Relaxed structures: In3V on amorphous SiO2

The learned potential PET-MAD made the oxide and the electrode by melting and quenching. DFT then relaxed the atoms toward forces of 0.1 eV/Å.

A periodic stack of oxide and electrode (In40O68Si34V13), relaxed in r2SCAN:
155
Lattice="10.5 0 0 0 10.5 0 0 0 27.1133" pbc="T T T"
O 6.695 7.587 0.128
O 5.063 5.481 0.417
Si 3.323 8.619 0.517
Si 4.921 3.916 0.797
O 6.439 3.353 0.901
O 9.105 4.097 0.862
Si 0.02 4.911 1
Si 5.672 6.814 1.104
O 7.128 9.985 1.249
O 1.319 3.979 1.279
O 4.444 7.826 1.371
O 2.625 9.662 1.52
Si 7.884 3.349 1.651
O 8.317 1.81 1.826
O 2.213 1.699 2.078
O 3.943 3.77 2.09
Si 2.389 3.288 2.278
O 10.325 5.901 2.263
Si 7.894 0.355 2.376
O 6.51 6.397 2.426
Si 2.433 0.227 2.702
O 9.223 10.049 2.771
O 7.598 4.06 3.088
Si 7.153 5.522 3.63
O 1.196 10.237 3.597
O 3.687 0.344 3.728
O 6.937 0.558 3.661
O 2.053 3.716 3.796
Si 10.082 6.413 3.772
O 10.419 7.971 3.816
Si 10.278 9.552 3.878
O 8.52 6.196 4.2
O 4.611 7.685 4.36
O 5.975 5.396 4.76
O 0.646 5.715 4.777
O 10.399 2.001 4.896
Si 1.881 4.716 5.046
Si 6.644 0.495 5.247
Si 4.698 6.281 5.236
Si 3.769 0.6 5.331
O 3.305 5.468 5.318
O 9.769 9.965 5.364
O 5.246 1.276 5.58
O 6.376 9.421 5.636
Si 4.981 8.587 5.702
Si 9.546 0.978 5.903
O 2.497 1.43 5.856
O 7.931 1.14 6.034
Si 1.078 2.191 6.072
O 3.809 9.64 6.067
O 1.458 3.751 6.294
O 5.033 7.195 6.611
O 0.073 1.397 7.147
In 7.246 3.682 8.198
In 4.313 4.073 8.728
In 6.33 6.59 8.962
In 1.895 5.439 9.616
In 0.245 7.885 9.599
In 9.168 5.327 9.883
In 3.141 1.709 10.109
In 7.916 8.8 10.068
In 8.397 1.316 10.435
In 0.504 0.041 10.782
In 5.714 0.062 10.886
In 6.04 2.987 10.89
In 0.295 3.151 10.873
In 4.635 8.003 11.372
In 6.023 5.65 11.814
In 3.231 4.224 12.038
In 1.849 7.237 12.033
V 3.072 10.104 12.247
In 9.25 7.179 12.361
In 8.389 4.158 12.681
V 8.086 9.813 12.746
V 1.835 1.694 12.752
V 4.38 1.728 12.754
V 9.601 1.562 13.134
V 7.099 1.481 13.166
In 0.571 9.673 13.683
V 5.447 10.075 13.656
V 5.623 3.645 13.899
In 0.577 4.05 14.058
In 6.348 7.58 14.072
V 3.337 8.542 14.097
In 3.903 5.841 14.612
V 3.144 0.399 14.659
V 3.31 2.944 14.671
V 8.417 2.655 15.045
In 1.025 6.758 14.969
V 5.532 1.577 15.229
In 7.593 5.306 15.55
In 7.763 10.427 15.481
In 0.665 1.588 15.571
In 9.031 7.884 15.779
In 4.957 9.465 16.405
In 1.661 9.391 16.636
In 5.169 3.994 16.672
In 2.004 4.303 16.977
In 9.737 3.733 17.244
In 3.379 1.528 17.271
In 3.029 7.101 17.442
In 6.25 7.136 17.607
In 7.305 2.01 17.691
In 9.661 0.106 17.871
In 4.67 5.401 19.391
In 5.011 2.413 19.465
O 10.297 7.897 19.938
O 0.695 2.477 20.573
O 0.18 5.243 20.753
O 1.43 10.247 20.867
Si 10.192 6.737 21.145
Si 0.377 8.981 21.07
Si 0.097 3.756 21.422
Si 1.349 1.282 21.506
O 9.058 3.42 21.716
O 9.535 9.645 21.697
O 8.713 6.622 21.831
O 2.695 2.024 22.098
O 0.711 7.683 22.077
O 6.512 3.252 22.382
O 3.56 7.353 22.531
O 6.362 7.764 22.59
O 8.174 1.068 22.658
Si 8.017 2.655 22.666
O 0.348 1.1 22.786
O 0.95 3.829 22.814
Si 9.505 0.199 22.911
O 3.364 4.716 22.883
Si 7.676 6.907 23.049
Si 2.481 3.348 23.075
Si 4.919 7.859 23.33
O 7.04 5.565 23.663
Si 3.32 6.149 23.665
Si 6.638 4.038 23.843
O 4.744 9.351 23.907
O 8.022 3.222 24.221
O 8.444 7.649 24.253
O 9.527 10.026 24.357
O 4.681 6.667 24.47
O 2.846 2.849 24.566
O 2.099 6.134 24.732
O 5.366 3.744 24.758
O 4.785 1.157 25.11
Si 9.412 8.609 25.112
Si 4.278 2.664 25.292
O 0.359 7.951 25.299
Si 4.978 10.079 25.329
O 6.489 9.808 25.823
Si 1.287 6.824 25.97
O 3.954 9.488 26.423
O 8.812 8.907 26.583
O 4.1 3.037 26.838
O 0.361 5.744 26.761
O 2.282 7.54 27.027
Si 7.275 9.08 27.032

A periodic stack of oxide and electrode (In40O68Si34V13), relaxed in r2SCAN:
155
Lattice="10.5 0 0 0 10.5 0 0 0 27.8939" pbc="T T T"
O 5.689 1.855 0.173
O 8.623 8.682 0.812
Si 10.025 7.871 0.907
Si 7.142 9.23 1.097
O 3.612 0.605 1.15
O 0.484 8.969 1.562
Si 6.249 1.67 1.674
O 7.016 0.247 1.751
O 10.268 6.518 1.803
O 6.606 8.1 2.098
O 6.879 3.095 2.243
O 1.435 0.659 2.325
O 2.404 6.341 2.414
O 4.597 4.717 2.507
Si 3.018 1.004 2.645
O 4.939 1.944 2.73
Si 0.458 10 2.784
Si 0.865 5.962 2.884
Si 5.493 3.495 3.086
O 0.813 4.354 3.086
Si 3.764 5.948 3.222
O 9.5 0.098 3.271
O 2.596 2.444 3.364
O 4.783 7.16 3.518
Si 6.304 7.702 3.608
O 3.575 10.391 3.722
Si 1.256 3.105 4.036
O 1.047 9.252 4.09
O 10.378 2.29 4.321
O 0.501 6.593 4.327
O 7.285 6.605 4.342
O 6.528 9.047 4.496
Si 9.411 1.019 4.635
O 5.686 3.768 4.642
O 3.247 5.525 4.673
O 7.863 1.424 5.039
Si 3.855 10.369 5.324
O 4.984 1.065 5.476
O 1.818 3.516 5.517
Si 0.947 9.662 5.649
O 10.161 0.161 5.823
Si 0.346 6.718 5.926
Si 6.525 1.293 6.032
Si 2.69 4.794 5.981
Si 7.633 6.449 5.95
O 2.365 10.398 6.031
Si 6.226 9.049 6.107
O 4.587 9.096 6.079
Si 5.67 4.036 6.248
O 9.25 6.348 6.225
O 0.647 8.252 6.414
O 6.767 5.199 6.526
O 1.536 5.796 6.631
O 4.118 4.375 6.738
O 6.974 7.749 6.707
O 6.809 10.39 6.818
O 6.319 2.671 6.879
In 9.494 2.822 9.213
In 10.437 5.567 9.537
In 0.785 8.53 9.636
In 8.148 7.442 10.097
In 1.276 0.905 10.172
In 8.947 10.372 10.243
In 4.331 1.398 10.282
In 2.389 3.993 10.524
In 5.955 9.38 10.888
In 7.051 2.023 10.963
In 5.1 6.545 11.438
In 7.762 4.836 11.507
In 2.217 7.097 11.66
In 3.131 9.697 12.012
In 9.914 2.283 12.151
V 4.985 3.649 12.195
In 9.838 8.211 12.423
V 2.67 1.943 12.584
In 0.225 5.101 12.704
V 8.022 0.069 13.036
V 3.135 4.929 13.072
V 0.694 0.115 13.335
In 5.241 0.895 13.364
In 6.684 8.09 13.574
V 5.892 5.222 13.772
V 1.343 2.796 14.234
In 7.259 2.849 14.357
V 4.122 3.432 14.492
V 4.1 6.579 14.465
V 2.66 0.886 14.622
In 8.641 6.155 14.608
In 1.883 8.393 14.632
V 9.599 1.208 14.756
V 9.351 9.383 14.962
V 7.238 10.464 15.236
In 1.916 5.259 15.651
In 4.818 9.019 15.722
In 9.807 3.77 16.172
In 5.223 1.643 16.434
In 5.331 5.169 16.545
In 0.787 0.052 16.693
In 2.498 2.56 16.922
In 0.027 7.643 16.966
In 7.566 8.336 17.024
In 8.496 1.176 17.402
In 7.999 5.534 17.617
In 3.3 7.141 17.589
In 3.252 10.09 17.99
In 0.666 5.392 18.598
In 6.128 0.005 18.777
In 6.24 3.257 18.828
In 3.535 4.447 18.896
In 0.277 2.389 18.969
O 9.969 9.131 20.459
O 2.34 8.3 21.039
O 7.91 7.602 21.279
Si 0.902 9.01 21.328
O 1.31 0.068 21.517
O 5.149 8.105 21.528
O 3.577 6.091 21.734
Si 9.093 8.615 21.777
Si 3.583 7.704 21.905
O 6.149 5.687 21.969
Si 6.496 7.287 22.042
O 1.922 2.428 22.431
O 0.052 8.208 22.515
Si 4.704 5.304 22.62
O 4.189 3.781 22.666
Si 1.427 0.949 22.842
O 8.356 9.551 22.915
Si 2.753 3.461 23.364
O 3.349 8.017 23.492
O 6.752 7.679 23.599
O 1.884 4.803 23.703
O 0.087 0.888 23.816
O 2.336 0.194 24.001
O 4.732 5.913 24.134
Si 7.653 8.869 24.237
O 3.046 2.75 24.777
Si 3.911 7.168 24.777
Si 1.032 0.232 25.022
O 0.27 6.483 25.017
O 6.654 9.816 25.104
Si 1.534 5.472 25.161
O 8.779 8.228 25.212
O 0.641 9.263 25.545
O 2.736 6.46 25.642
Si 10.277 7.878 25.718
O 4.731 8.137 25.769
Si 2.167 2.728 26.137
O 1.213 1.388 26.16
O 1.392 4.178 26.184
Si 5.518 9.473 26.236
O 4.448 0.177 26.506
O 3.246 2.507 27.312
O 10.37 7.503 27.282
O 6.282 9.202 27.634
Si 4.211 1.265 27.699
